Relaxed crystal structures

Lu2TeO6 (P42/mnm), relaxed in HSE06:
{"group": "P4_2/mnm", "cell": {"a": 4.889, "c": 9.836}, "sites": [["Lu", "4e", 0, 0, 0.3348], ["Te", "2a", 0, 0, 0], ["O", "4f", 0.2787, 0.2787, 0], ["O", "8j", 0.3164, 0.3164, 0.3533]]}

CaNb2O6 (P-31m), relaxed in HSE06:
{"group": "P-31m", "cell": {"a": 5.256, "c": 4.999}, "sites": [["Ca", "1a", 0, 0, 0], ["Nb", "2d", "1/3", "2/3", 0.5], ["O", "6k", 0.3709, 0, 0.286]]}

MgNb2O6 (P-3), relaxed in r2SCAN:
{"group": "P-3", "cell": {"a": 5.179, "c": 4.516}, "sites": [["Mg", "1a", 0, 0, 0], ["Nb", "2d", "1/3", "2/3", 0.5602], ["O", "6g", 0.3453, -0.0064, 0.2655]]}

CdNb2O6 (P-3), relaxed in HSE06:
{"group": "P-3", "cell": {"a": 5.255, "c": 4.817}, "sites": [["Cd", "1a", 0, 0, 0], ["Nb", "2d", "1/3", "2/3", 0.5466], ["O", "6g", 0.3637, -0.0042, 0.2794]]}

ThTi2O6 (P-31m), relaxed in HSE06:
{"group": "P-31m", "cell": {"a": 5.095, "c": 4.985}, "sites": [["Th", "1a", 0, 0, 0], ["Ti", "2d", "1/3", "2/3", 0.5], ["O", "6k", 0.3646, 0, 0.2847]]}

SrNb2O6 (P-3), relaxed in HSE06:
{"group": "P-3", "cell": {"a": 5.301, "c": 5.334}, "sites": [["Sr", "1a", 0, 0, 0], ["Nb", "2d", "1/3", "2/3", 0.5373], ["O", "6g", 0.3798, -0.0029, 0.2951]]}
